Relaxed structures from a DFT study of the reaction Si-H* + Hf(NEt2)4 → Si-Hf(NEt2)3* + HNEt2 (ligand exchange on a hydrogen-ended surface) on Si(100)-(2×1), with one H on each dimer atom

They can include metastable forms and reference structures, such as a clean host or a free molecule. Learned potentials proposed many of the starting structures, and made any amorphous part.

A slab (C16H64HfN4Si56), relaxed in r2SCAN+rVV10 with the first 32 atoms held:
141
Lattice="10.8715 0 0 0 10.8715 0 0 0 32.5" pbc="T T F"
H 0.806 0.806 6.005
H 6.239 0.804 6
H 1.912 1.912 6.005
H 7.35 1.914 6
H 3.524 3.524 6.005
H 8.957 3.522 6
H 4.63 4.63 6.005
H 10.068 4.632 6
H 0.804 6.239 6
H 6.242 6.242 6.005
H 7.348 7.348 6.005
H 1.914 7.35 6
H 3.522 8.957 6
H 8.959 8.959 6.005
H 4.632 10.068 6
H 10.066 10.066 6.005
Si 0 0 6.928
Si 5.436 0 6.928
Si 2.718 2.718 6.928
Si 8.154 2.718 6.928
Si 0 5.436 6.928
Si 5.436 5.436 6.928
Si 2.718 8.154 6.928
Si 8.154 8.154 6.928
Si 4.077 1.359 8.287
Si 9.513 1.359 8.287
Si 1.359 4.077 8.287
Si 6.795 4.077 8.287
Si 4.077 6.795 8.287
Si 9.513 6.795 8.287
Si 1.359 9.513 8.287
Si 6.795 9.513 8.287
Si 8.13 0.022 9.644
Si 5.46 2.692 9.642
Si 10.847 2.741 9.642
Si 8.175 5.414 9.645
Si 2.694 5.46 9.641
Si 0.02 8.132 9.643
Si 5.415 8.176 9.645
Si 2.745 10.847 9.643
Si 1.361 1.358 10.911
Si 4.077 4.077 10.91
Si 6.795 6.796 10.925
Si 9.509 9.511 10.921
Si 6.793 1.355 11.086
Si 9.508 4.073 11.082
Si 1.359 6.798 11.08
Si 4.085 9.515 11.087
Si 0.005 -0.001 12.226
Si 2.719 2.719 12.223
Si 5.434 5.429 12.231
Si 8.147 8.16 12.247
Si 8.149 2.712 12.486
Si 10.868 5.437 12.473
Si 2.723 8.157 12.479
Si 5.442 10.87 12.5
Si 9.592 1.277 13.717
Si 3.996 1.44 13.722
Si 1.433 4.006 13.706
Si 6.709 4.143 13.729
Si 4.153 6.718 13.717
Si 9.437 6.865 13.721
Si 1.291 9.591 13.718
Si 6.878 9.442 13.763
Si 2.201 0.521 14.936
Si 0.499 2.226 14.927
Si 4.905 3.233 14.947
Si 3.21 4.939 14.935
Si 7.645 5.932 14.934
Si 10.385 8.646 14.933
Si 5.938 7.633 14.951
Si 8.7 10.357 14.958
H 2.583 0.154 16.329
H 0.112 2.64 16.307
H 2.827 5.318 16.329
H 8.021 5.534 16.319
H 5.534 7.968 16.349
H 10.772 8.263 16.323
H 5.24 2.859 16.353
H 8.423 10.744 16.369
H 7.528 2.319 16.822
H 6.207 0.454 16.867
H 6.606 9.735 17.483
H 4.181 10.111 17.57
H 0.582 10.634 17.576
C 7.781 2.675 17.824
C 6.241 10.721 17.79
H 10.172 0.919 17.86
H 8.864 2.601 17.942
H 7.504 3.731 17.88
H 9.717 6.017 17.929
H 7.499 7.241 17.96
H 8.898 8.294 17.99
H 1.524 1.984 18.154
C 4.824 10.562 18.33
C 0.097 0.364 18.363
H 0.703 8.065 18.509
H 4.381 0.649 18.609
C 8.343 7.559 18.592
H 2.007 9.248 18.648
N 7.188 0.419 18.739
C 1.117 1.342 18.938
C 7.058 1.864 18.899
H 5.995 2.151 18.916
C 9.251 6.36 18.856
C 1.295 8.647 19.218
H 4.819 9.914 19.209
H 8.696 5.518 19.274
H 6.072 6.105 19.315
H 1.956 0.82 19.401
N 10.348 10.381 19.357
H 10.043 6.626 19.559
H 0.652 1.977 19.697
H 5.205 7.574 19.768
H 1.871 7.955 19.837
N 7.87 8.233 19.797
H 7.457 2.151 19.881
Hf 8.408 10.192 19.961
C 5.862 6.785 20.143
C 0.4 9.521 20.091
C 7.143 7.38 20.723
H 10.674 8.87 20.749
H 1.039 10.109 20.771
H 5.323 6.217 20.905
H 7.783 6.562 21.087
H 5.747 0.748 21.156
H 5.762 9.866 21.36
H 6.899 7.975 21.609
C 5.814 10.819 21.895
N 8.291 10.818 21.912
H 10.328 0.383 21.977
H 4.935 0.002 22.541
C 7.086 0.056 22.717
C 9.493 0.267 22.674
H 7.088 1.022 23.249
H 9.366 1.246 23.164
H 10 9.118 23.263
H 7.065 10.154 23.5
C 9.869 10.098 23.727
H 10.805 10.371 24.221
H 9.103 10.006 24.498

A slab (C16H64HfN4Si56), relaxed in r2SCAN+rVV10 with the first 32 atoms held:
141
Lattice="10.8715 0 0 0 10.8715 0 0 0 32.5" pbc="T T F"
H 0.806 0.806 6.005
H 6.239 0.804 6
H 1.912 1.912 6.005
H 7.35 1.914 6
H 3.524 3.524 6.005
H 8.957 3.522 6
H 4.63 4.63 6.005
H 10.068 4.632 6
H 0.804 6.239 6
H 6.242 6.242 6.005
H 7.348 7.348 6.005
H 1.914 7.35 6
H 3.522 8.957 6
H 8.959 8.959 6.005
H 4.632 10.068 6
H 10.066 10.066 6.005
Si 0 0 6.928
Si 5.436 0 6.928
Si 2.718 2.718 6.928
Si 8.154 2.718 6.928
Si 0 5.436 6.928
Si 5.436 5.436 6.928
Si 2.718 8.154 6.928
Si 8.154 8.154 6.928
Si 4.077 1.359 8.287
Si 9.513 1.359 8.287
Si 1.359 4.077 8.287
Si 6.795 4.077 8.287
Si 4.077 6.795 8.287
Si 9.513 6.795 8.287
Si 1.359 9.513 8.287
Si 6.795 9.513 8.287
Si 8.13 0.023 9.643
Si 5.462 2.692 9.643
Si 10.847 2.74 9.643
Si 8.176 5.413 9.645
Si 2.694 5.46 9.64
Si 0.021 8.133 9.644
Si 5.414 8.176 9.644
Si 2.742 10.848 9.644
Si 1.358 1.358 10.917
Si 4.079 4.078 10.909
Si 6.795 6.795 10.922
Si 9.51 9.515 10.92
Si 6.796 1.356 11.087
Si 9.507 4.072 11.084
Si 1.36 6.797 11.079
Si 4.083 9.516 11.086
Si 10.869 0.002 12.236
Si 2.722 2.72 12.222
Si 5.435 5.43 12.231
Si 8.149 8.159 12.239
Si 5.443 -0.001 12.495
Si 8.152 2.71 12.493
Si 10.869 5.436 12.472
Si 2.721 8.157 12.479
Si 9.587 1.276 13.74
Si 4.002 1.442 13.719
Si 1.434 4.005 13.705
Si 6.711 4.145 13.73
Si 4.153 6.72 13.717
Si 9.44 6.869 13.715
Si 1.286 9.588 13.72
Si 6.878 9.438 13.75
Si 2.211 0.515 14.927
Si 0.512 2.223 14.932
Si 4.904 3.24 14.947
Si 3.208 4.942 14.934
Si 7.65 5.937 14.928
Si 5.942 7.636 14.947
Si 10.38 8.646 14.941
Si 8.682 10.348 14.969
H 2.603 0.14 16.314
H 0.158 2.637 16.32
H 2.826 5.318 16.329
H 8.045 5.547 16.31
H 5.546 7.983 16.345
H 10.769 8.255 16.329
H 5.235 2.876 16.357
H 8.354 10.706 16.379
H 7.511 2.303 16.658
H 6.026 0.6 16.913
H 6.316 9.857 17.534
H 9.007 2.382 17.592
C 7.942 2.623 17.61
H 10.339 0.702 17.691
H 7.839 3.709 17.673
H 0.768 10.404 17.668
C 6.094 0.012 17.843
H 7.483 7.143 17.888
H 3.954 10.517 17.903
H 8.975 8.04 18.06
H 1.651 1.795 18.165
C 0.194 0.196 18.333
H 9.467 5.667 18.335
C 4.744 0.032 18.553
C 8.248 7.438 18.621
N 7.187 0.489 18.677
H 0.52 7.823 18.732
C 7.252 1.943 18.789
H 1.912 8.905 18.85
H 4.458 1.043 18.852
C 1.136 1.228 18.945
H 6.243 2.365 18.913
H 5.748 6.282 19.023
C 8.948 6.185 19.145
H 5.017 7.889 19.069
N 10.325 10.296 19.311
C 1.123 8.415 19.423
H 4.78 10.28 19.451
H 1.903 0.755 19.562
H 0.579 1.928 19.572
H 8.238 5.481 19.585
H 7.796 2.202 19.708
C 5.461 7.103 19.684
N 7.667 8.286 19.654
H 9.682 6.447 19.911
Hf 8.37 10.189 19.863
H 1.605 7.736 20.13
C 0.262 9.433 20.167
H 4.695 6.723 20.364
C 6.654 7.64 20.473
H 10.448 8.884 20.838
H 0.907 10.021 20.839
H 7.088 6.82 21.065
H 6.295 8.372 21.205
H 6.104 10.679 21.454
N 8.146 10.855 21.777
H 6.549 2.232 21.852
H 10.149 0.251 22.214
C 6.78 0.121 22.263
C 9.188 0.319 22.733
C 6.388 1.536 22.678
H 5.333 1.572 22.957
H 9.101 1.366 23.059
H 6.582 10.302 23.097
H 6.968 1.882 23.534
H 9.314 9.239 23.666
C 9.222 10.287 23.963
H 8.316 10.388 24.564
H 10.07 10.542 24.601

A slab (C16H64HfN4Si56), relaxed in r2SCAN+rVV10 with the first 32 atoms held:
141
Lattice="10.8715 0 0 0 10.8715 0 0 0 32.5" pbc="T T F"
H 0.806 0.806 6.005
H 6.239 0.804 6
H 1.912 1.912 6.005
H 7.35 1.914 6
H 3.524 3.524 6.005
H 8.957 3.522 6
H 4.63 4.63 6.005
H 10.068 4.632 6
H 0.804 6.239 6
H 6.242 6.242 6.005
H 7.348 7.348 6.005
H 1.914 7.35 6
H 3.522 8.957 6
H 8.959 8.959 6.005
H 4.632 10.068 6
H 10.066 10.066 6.005
Si 0 0 6.928
Si 5.436 0 6.928
Si 2.718 2.718 6.928
Si 8.154 2.718 6.928
Si 0 5.436 6.928
Si 5.436 5.436 6.928
Si 2.718 8.154 6.928
Si 8.154 8.154 6.928
Si 4.077 1.359 8.287
Si 9.513 1.359 8.287
Si 1.359 4.077 8.287
Si 6.795 4.077 8.287
Si 4.077 6.795 8.287
Si 9.513 6.795 8.287
Si 1.359 9.513 8.287
Si 6.795 9.513 8.287
Si 8.13 0.024 9.643
Si 5.46 2.696 9.645
Si 10.849 2.74 9.644
Si 8.177 5.409 9.642
Si 2.695 5.457 9.644
Si 0.025 8.131 9.643
Si 5.411 8.179 9.641
Si 2.738 10.85 9.644
Si 1.358 1.359 10.923
Si 4.077 4.076 10.92
Si 6.792 6.793 10.908
Si 9.514 9.515 10.915
Si 6.798 1.362 11.086
Si 9.511 4.072 11.085
Si 1.359 6.792 11.083
Si 4.076 9.517 11.082
Si 10.864 0.005 12.24
Si 2.722 2.715 12.239
Si 5.435 5.442 12.231
Si 8.155 8.147 12.218
Si 5.438 0.004 12.483
Si 8.155 2.716 12.496
Si 10.87 5.429 12.481
Si 2.718 8.156 12.479
Si 4.008 1.437 13.737
Si 1.432 3.996 13.725
Si 6.718 4.162 13.724
Si 4.153 6.729 13.723
Si 9.431 6.864 13.713
Si 6.876 9.431 13.703
Si 1.28 9.586 13.717
Si 9.587 1.28 13.751
Si 2.217 0.494 14.94
Si 4.919 3.253 14.938
Si 3.213 4.945 14.937
Si 7.645 5.949 14.948
Si 5.946 7.659 14.937
Si 10.366 8.645 14.932
Si 8.655 10.341 14.942
Si 0.519 2.205 14.959
H 2.596 0.082 16.323
H 5.293 2.932 16.343
H 2.84 5.317 16.335
H 8.031 5.566 16.339
H 5.573 8.078 16.318
H 10.749 8.24 16.317
H 8.238 10.674 16.335
H 0.168 2.591 16.358
H 7.541 2.528 17.032
H 5.993 0.997 17.096
H 8.955 1.591 17.527
H 0.368 10.473 17.489
H 3.673 1.397 17.829
C 8.235 2.341 17.856
H 5.394 10.442 17.908
H 8.775 3.273 18.045
C 5.684 0.611 18.079
H 6.365 6.79 18.095
H 3.983 8.741 18.129
H 4.19 6.991 18.248
H 9.096 9.606 18.164
C 4.472 1.396 18.575
H 7.921 7.441 18.551
C 0.12 10.531 18.552
H 10.654 0.675 18.772
H 4.723 2.438 18.788
C 3.961 7.894 18.818
H 10.312 8.497 18.758
C 9.909 9.513 18.9
N 6.804 0.614 19.01
C 6.953 7.128 18.96
C 7.511 1.885 19.121
H 1.043 10.35 19.108
H 2.943 7.789 19.2
H 7.687 5.132 19.369
H 4.08 0.949 19.493
H 6.833 2.686 19.451
N 6.331 8.284 19.587
H 8.255 1.786 19.924
C 7.18 5.943 19.897
C 4.937 8.097 19.976
N 9.326 9.67 20.226
H 6.239 5.545 20.284
Hf 7.307 9.953 20.265
H 4.624 8.985 20.542
H 0.752 8.075 20.591
H 7.798 6.24 20.748
H 4.828 7.253 20.676
H 0.147 10.423 21.238
H 5.565 1.735 21.343
C 10.273 9.619 21.327
C 0.127 8.283 21.461
H 10.28 7.465 21.56
H 7.11 2.173 22.076
N 6.759 10.315 22.195
C 6.1 1.816 22.291
H 0.775 8.283 22.34
H 7.633 8.415 22.292
H 9.725 9.824 22.251
H 5.186 8.133 22.849
H 5.598 2.563 22.907
C 6.143 0.476 23.002
C 7.11 9.123 22.96
H 5.119 0.193 23.292
C 5.935 8.389 23.6
H 7.845 9.38 23.742
H 6.704 0.583 23.945
H 6.275 7.467 24.076
H 5.457 9.001 24.365

A slab (C16H64HfN4Si56), relaxed in r2SCAN+rVV10 with the first 32 atoms held:
141
Lattice="10.8715 0 0 0 10.8715 0 0 0 32.5" pbc="T T F"
H 0.806 0.806 6.006
H 6.239 0.804 6
H 1.912 1.912 6.006
H 7.35 1.914 6
H 3.524 3.524 6.006
H 8.957 3.522 6
H 4.63 4.63 6.006
H 10.068 4.632 6
H 0.804 6.239 6
H 6.242 6.242 6.006
H 7.348 7.348 6.006
H 1.914 7.35 6
H 3.522 8.957 6
H 8.959 8.959 6.006
H 4.632 10.068 6
H 10.066 10.066 6.006
Si 0 0 6.928
Si 5.436 0 6.928
Si 2.718 2.718 6.928
Si 8.154 2.718 6.928
Si 0 5.436 6.928
Si 5.436 5.436 6.928
Si 2.718 8.154 6.928
Si 8.154 8.154 6.928
Si 4.077 1.359 8.287
Si 9.513 1.359 8.287
Si 1.359 4.077 8.287
Si 6.795 4.077 8.287
Si 4.077 6.795 8.287
Si 9.513 6.795 8.287
Si 1.359 9.513 8.287
Si 6.795 9.513 8.287
Si 8.13 0.024 9.643
Si 5.461 2.691 9.644
Si 10.846 2.743 9.642
Si 8.176 5.414 9.646
Si 2.696 5.459 9.641
Si 0.021 8.132 9.644
Si 5.415 8.176 9.644
Si 2.744 10.849 9.644
Si 1.359 1.362 10.912
Si 4.078 4.076 10.913
Si 6.796 6.797 10.924
Si 9.508 9.514 10.92
Si 6.796 1.355 11.089
Si 9.507 4.073 11.085
Si 1.359 6.794 11.08
Si 4.086 9.517 11.084
Si -0.001 0.005 12.226
Si 2.715 2.721 12.227
Si 5.439 5.428 12.232
Si 8.148 8.163 12.245
Si 8.152 2.711 12.494
Si 10.868 5.433 12.476
Si 2.724 8.156 12.471
Si 5.444 10.87 12.5
Si 9.592 1.275 13.732
Si 3.999 1.442 13.719
Si 1.427 4 13.719
Si 6.715 4.146 13.736
Si 4.153 6.718 13.709
Si 9.439 6.869 13.716
Si 1.291 9.592 13.703
Si 6.877 9.439 13.764
Si 2.212 0.509 14.926
Si 0.508 2.21 14.946
Si 4.899 3.244 14.941
Si 3.206 4.946 14.931
Si 7.653 5.939 14.938
Si 5.938 7.627 14.946
Si 10.39 8.65 14.925
Si 8.69 10.356 14.971
H 2.607 0.119 16.308
H 0.134 2.588 16.343
H 2.832 5.326 16.327
H 8.047 5.57 16.329
H 5.53 7.943 16.344
H 10.821 8.254 16.298
H 5.223 2.884 16.351
H 8.363 10.739 16.378
H 5.674 0.487 16.561
H 7.204 2.14 16.995
H 6.191 9.864 17.355
H 0.157 10.502 17.448
C 5.536 10.732 17.447
H 4.499 10.386 17.453
H 7.988 7.986 17.589
H 8.661 2.318 17.947
H 10.061 6.602 17.881
C 7.572 2.238 18.03
H 7.266 4.383 18.011
H 9.399 8.936 17.99
H 1.284 0.782 18.121
H 2.143 9.318 18.293
C 8.695 8.2 18.412
C 0.599 10.843 18.398
C 7.021 3.524 18.641
H 6.319 6.779 18.64
C 5.871 0.613 18.728
H 5.934 3.495 18.743
C 9.468 6.925 18.74
N 7.261 1.047 18.803
H 5.189 1.468 18.852
H 0.044 2.527 18.952
H 8.791 6.108 18.998
H 5.377 8.222 19.026
C 1.396 9.691 19.001
N 10.432 0.499 19.268
H 0.734 8.86 19.256
C 5.965 7.41 19.459
H 7.447 3.688 19.634
H 10.139 7.086 19.587
N 8.033 8.816 19.55
H 5.664 10.822 19.581
C 10.719 1.834 19.787
Hf 8.564 10.763 19.848
H 1.907 10.003 19.914
H 5.306 6.799 20.081
H 1.935 1.562 20.32
H 9.815 2.221 20.283
C 7.124 7.958 20.288
H 7.664 7.11 20.74
C 1.004 1.9 20.78
H 1.157 2.924 21.128
H 6.727 8.542 21.124
H 6.445 1.491 21.384
H 0.802 1.266 21.646
H 10.538 9.879 21.703
N 8.145 0.367 21.801
H 8.265 3.127 21.954
C 7.117 1.308 22.226
H 9.262 8.743 22.179
C 9.854 9.599 22.513
C 7.651 2.651 22.723
C 8.959 10.764 22.909
H 6.509 0.852 23.025
H 6.827 3.325 22.965
H 9.59 0.696 23.321
H 10.47 9.282 23.355
H 8.263 2.539 23.62
H 8.3 10.445 23.733

A slab (C12H53HfN3Si56), relaxed in r2SCAN+rVV10 with the first 32 atoms held:
125
Lattice="10.8715 0 0 0 10.8715 0 0 0 32.5" pbc="T T F"
H 0.806 0.806 6.005
H 6.239 0.804 6
H 1.912 1.912 6.005
H 7.35 1.914 6
H 3.524 3.524 6.005
H 8.957 3.522 6
H 4.63 4.63 6.005
H 10.068 4.632 6
H 0.804 6.239 6
H 6.242 6.242 6.005
H 7.348 7.348 6.005
H 1.914 7.35 6
H 3.522 8.957 6
H 8.959 8.959 6.005
H 4.632 10.068 6
H 10.066 10.066 6.005
Si 0 0 6.928
Si 5.436 0 6.928
Si 2.718 2.718 6.928
Si 8.154 2.718 6.928
Si 0 5.436 6.928
Si 5.436 5.436 6.928
Si 2.718 8.154 6.928
Si 8.154 8.154 6.928
Si 4.077 1.359 8.287
Si 9.513 1.359 8.287
Si 1.359 4.077 8.287
Si 6.795 4.077 8.287
Si 4.077 6.795 8.287
Si 9.513 6.795 8.287
Si 1.359 9.513 8.287
Si 6.795 9.513 8.287
Si 8.13 0.025 9.643
Si 5.462 2.692 9.641
Si 10.848 2.74 9.644
Si 8.177 5.41 9.648
Si 2.693 5.461 9.64
Si 0.019 8.134 9.641
Si 5.413 8.176 9.642
Si 2.743 10.848 9.647
Si 1.356 1.357 10.92
Si 4.079 4.077 10.906
Si 6.795 6.797 10.919
Si 9.509 9.514 10.917
Si 6.799 1.362 11.088
Si 9.509 4.066 11.092
Si 1.352 6.796 11.076
Si 4.087 9.515 11.087
Si 10.86 0.003 12.235
Si 2.721 2.723 12.222
Si 5.435 5.43 12.226
Si 8.144 8.166 12.236
Si 8.159 2.703 12.509
Si 10.863 5.439 12.479
Si 2.713 8.155 12.468
Si 5.456 10.87 12.493
Si 4.01 1.442 13.71
Si 1.436 4.009 13.711
Si 6.715 4.154 13.731
Si 4.146 6.719 13.702
Si 9.426 6.877 13.716
Si 1.275 9.583 13.707
Si 9.571 1.238 13.761
Si 6.911 9.465 13.755
Si 2.213 0.509 14.899
Si 0.512 2.21 14.911
Si 4.918 3.232 14.943
Si 3.22 4.939 14.936
Si 7.622 5.968 14.932
Si 5.92 7.673 14.911
Si 10.348 8.67 14.925
Si 8.637 10.383 15.108
H 2.593 0.142 16.293
H 0.182 2.583 16.322
H 5.283 2.858 16.343
H 2.841 5.32 16.332
H 7.975 5.612 16.339
H 5.498 8.035 16.296
H 10.786 8.215 16.28
H 8.425 2.566 16.795
H 5.153 10.779 16.783
H 10.727 0.407 17.358
H 9.468 4.594 17.61
H 0.998 9.996 17.581
C 5.074 0.11 17.855
C 8.255 2.819 17.851
H 7.287 3.341 17.872
Hf 8.454 10.575 17.871
H 4.04 0.383 18.073
H 5.705 0.972 18.086
H 6.614 7.365 18.075
C 0.304 10.633 18.146
C 9.352 3.773 18.319
H 10.31 3.255 18.398
H 4.866 8.908 18.38
N 6.89 9.421 18.418
H 1.72 1.344 18.541
H 0.122 7.24 18.515
H 8.259 7.84 18.453
N 8.198 1.573 18.607
C 7.209 8.027 18.72
C 5.496 9.766 18.659
N 10.111 9.842 18.748
H 1.531 8.219 18.934
C 1.072 0.666 19.101
H 9.119 4.207 19.295
C 0.588 7.819 19.315
H 0.38 1.263 19.699
H 5.311 9.946 19.729
H 1.703 0.087 19.779
C 10.523 8.926 19.793
C 8.111 1.718 20.055
H 0.826 7.143 20.139
H 5.956 1.932 20.203
H 6.823 3.469 20.15
C 6.977 7.639 20.178
H 9.623 8.475 20.216
H 7.343 6.627 20.367
H 5.915 7.659 20.425
H 8.124 0.712 20.496
H 9.002 2.226 20.454
C 6.86 2.448 20.534
H 0.13 9.474 20.618
H 7.492 8.326 20.854
H 6.846 2.502 21.625

A slab (C12H53HfN3Si56), relaxed in r2SCAN+rVV10 with the first 32 atoms held:
125
Lattice="10.8715 0 0 0 10.8715 0 0 0 32.5" pbc="T T F"
H 0.806 0.806 6.005
H 6.239 0.804 6
H 1.912 1.912 6.005
H 7.35 1.914 6
H 3.524 3.524 6.005
H 8.957 3.522 6
H 4.63 4.63 6.005
H 10.068 4.632 6
H 0.804 6.239 6
H 6.242 6.242 6.005
H 7.348 7.348 6.005
H 1.914 7.35 6
H 3.522 8.957 6
H 8.959 8.959 6.005
H 4.632 10.068 6
H 10.066 10.066 6.005
Si 0 0 6.928
Si 5.436 0 6.928
Si 2.718 2.718 6.928
Si 8.154 2.718 6.928
Si 0 5.436 6.928
Si 5.436 5.436 6.928
Si 2.718 8.154 6.928
Si 8.154 8.154 6.928
Si 4.077 1.359 8.287
Si 9.513 1.359 8.287
Si 1.359 4.077 8.287
Si 6.795 4.077 8.287
Si 4.077 6.795 8.287
Si 9.513 6.795 8.287
Si 1.359 9.513 8.287
Si 6.795 9.513 8.287
Si 8.128 0.025 9.641
Si 5.462 2.692 9.641
Si 10.848 2.743 9.645
Si 8.176 5.413 9.647
Si 2.695 5.456 9.642
Si 0.02 8.131 9.64
Si 5.413 8.177 9.644
Si 2.744 10.849 9.645
Si 1.359 1.359 10.918
Si 4.079 4.073 10.913
Si 6.796 6.799 10.922
Si 9.507 9.512 10.911
Si 6.797 1.362 11.086
Si 9.51 4.074 11.091
Si 1.354 6.791 11.075
Si 4.083 9.516 11.087
Si 10.861 0.002 12.221
Si 2.722 2.717 12.234
Si 5.437 5.43 12.229
Si 8.146 8.17 12.239
Si 8.159 2.708 12.498
Si 10.864 5.443 12.486
Si 2.71 8.151 12.468
Si 5.453 10.869 12.493
Si 9.57 1.24 13.735
Si 4.01 1.431 13.726
Si 1.434 4.006 13.719
Si 6.721 4.154 13.731
Si 4.147 6.721 13.704
Si 9.433 6.891 13.724
Si 1.262 9.575 13.698
Si 6.91 9.473 13.754
Si 2.205 0.485 14.902
Si 0.516 2.187 14.899
Si 4.918 3.238 14.94
Si 3.218 4.941 14.938
Si 7.629 5.971 14.927
Si 5.932 7.667 14.906
Si 10.333 8.698 14.94
Si 8.625 10.42 15.103
H 2.53 0.1 16.31
H 0.204 2.517 16.32
H 5.284 2.88 16.347
H 2.845 5.319 16.336
H 7.973 5.642 16.342
H 5.541 7.989 16.306
H 10.79 8.251 16.29
H 8.588 2.321 16.702
H 4.835 10.18 16.816
H 5.919 0.665 16.92
H 9.791 4.375 17.117
H 7.435 3.445 17.397
C 5.4 10.778 17.545
H 10.537 0.387 17.613
C 8.332 2.855 17.646
Hf 8.128 0.016 17.806
H 3.795 1.307 17.898
H 0.598 9.831 17.902
C 9.478 3.803 17.991
N 6.407 9.94 18.195
H 10.341 3.247 18.366
H 9.976 7.131 18.36
H 4.961 8.454 18.43
C 10.768 10.511 18.405
C 4.447 0.646 18.474
N 8.043 1.861 18.667
H 6.608 7.936 18.717
H 9.17 4.516 18.758
N 9.53 9.822 18.759
C 5.909 8.764 18.889
H 0.59 7.815 19.024
H 3.811 10.816 19.017
H 1.424 0.957 19.175
H 5.002 1.249 19.195
C 10.428 7.553 19.259
C 0.583 0.371 19.551
C 9.633 8.762 19.74
H 6.851 3.072 19.901
H 10.752 1.046 20.045
C 7.733 2.409 19.968
H 10.45 6.782 20.033
H 8.617 8.444 19.989
H 8.557 3.043 20.326
H 0.972 10.542 20.292
C 5.71 8.933 20.394
H 4.989 9.719 20.62
H 6.625 0.705 20.71
H 10.072 9.14 20.676
H 5.347 7.999 20.831
H 6.65 9.194 20.883
C 7.479 1.32 20.993
H 8.349 0.663 21.076
H 7.281 1.752 21.975

A slab (C12H53HfN3Si56), relaxed in r2SCAN+rVV10 with the first 32 atoms held:
125
Lattice="10.8715 0 0 0 10.8715 0 0 0 32.5" pbc="T T F"
H 0.806 0.806 6.005
H 6.239 0.804 6
H 1.912 1.912 6.005
H 7.35 1.914 6
H 3.524 3.524 6.005
H 8.957 3.522 6
H 4.63 4.63 6.005
H 10.068 4.632 6
H 0.804 6.239 6
H 6.242 6.242 6.005
H 7.348 7.348 6.005
H 1.914 7.35 6
H 3.522 8.957 6
H 8.959 8.959 6.005
H 4.632 10.068 6
H 10.066 10.066 6.005
Si 0 0 6.928
Si 5.436 0 6.928
Si 2.718 2.718 6.928
Si 8.154 2.718 6.928
Si 0 5.436 6.928
Si 5.436 5.436 6.928
Si 2.718 8.154 6.928
Si 8.154 8.154 6.928
Si 4.077 1.359 8.287
Si 9.513 1.359 8.287
Si 1.359 4.077 8.287
Si 6.795 4.077 8.287
Si 4.077 6.795 8.287
Si 9.513 6.795 8.287
Si 1.359 9.513 8.287
Si 6.795 9.513 8.287
Si 8.129 0.025 9.641
Si 5.463 2.687 9.639
Si 10.847 2.74 9.643
Si 8.175 5.416 9.65
Si 2.697 5.461 9.639
Si 0.018 8.133 9.64
Si 5.412 8.175 9.646
Si 2.746 10.847 9.648
Si 1.353 1.354 10.917
Si 4.082 4.073 10.903
Si 6.796 6.803 10.93
Si 9.506 9.513 10.915
Si 6.792 1.352 11.086
Si 9.509 4.072 11.087
Si 1.361 6.801 11.071
Si 4.087 9.514 11.094
Si 2.714 2.725 12.215
Si 5.442 5.418 12.227
Si 10.865 10.864 12.232
Si 8.136 8.187 12.251
Si 8.157 2.697 12.489
Si -0.001 5.449 12.465
Si 2.712 8.157 12.48
Si 5.455 10.861 12.509
Si 9.562 1.234 13.729
Si 3.994 1.437 13.7
Si 1.431 4.016 13.702
Si 6.726 4.134 13.732
Si 4.15 6.707 13.697
Si 9.445 6.896 13.695
Si 1.269 9.581 13.732
Si 6.913 9.475 13.807
Si 2.189 0.533 14.905
Si 0.483 2.219 14.88
Si 4.908 3.221 14.928
Si 3.218 4.933 14.933
Si 7.67 5.948 14.899
Si 5.95 7.614 14.904
Si 10.33 8.684 14.949
Si 8.648 10.431 15.148
H 2.546 0.22 16.318
H 0.113 2.565 16.283
H 5.244 2.81 16.326
H 2.846 5.314 16.331
H 8.061 5.648 16.31
H 5.551 7.818 16.325
H 10.759 8.187 16.293
H 5.135 0.263 16.757
H 8.731 3.544 16.812
H 7.596 2.232 16.884
H 4.343 9.557 16.91
H 6.811 9.397 17.269
C 8.179 2.925 17.533
C 4.892 10.327 17.453
H 6.504 4.286 17.644
H 0.976 9.711 17.602
H 0.317 0.463 17.702
Hf 8.615 0.227 17.894
H 0.663 3.53 18.117
C 6.156 9.765 18.085
H 10.209 4.69 18.206
H 4.225 10.733 18.216
N 9.091 2.126 18.348
C 7.195 3.781 18.32
C 0.463 10.407 18.282
H 8.418 7.663 18.381
N 10.023 9.871 18.644
H 5.923 8.875 18.69
C 10.772 3.946 18.775
H 10.85 7.972 18.841
H 7.713 4.552 18.893
N 6.898 10.736 18.869
H 6.613 3.165 19.009
H 2.227 0.442 19.144
C 9.864 2.855 19.335
C 10.105 8.606 19.349
C 8.776 7.877 19.393
C 1.372 10.717 19.469
H 0.402 4.467 19.594
H 5.429 0.991 19.886
H 10.466 2.126 19.883
H 8.881 6.928 19.922
H 8.019 8.475 19.904
H 1.757 9.802 19.923
C 6.24 0.276 20.092
H 9.193 3.31 20.08
H 0.834 0.405 20.236
H 10.476 8.752 20.373
H 5.757 10.267 20.545
H 7.676 1.783 20.675
C 7.213 0.886 21.085
H 8.009 0.176 21.325
H 6.7 1.157 22.009
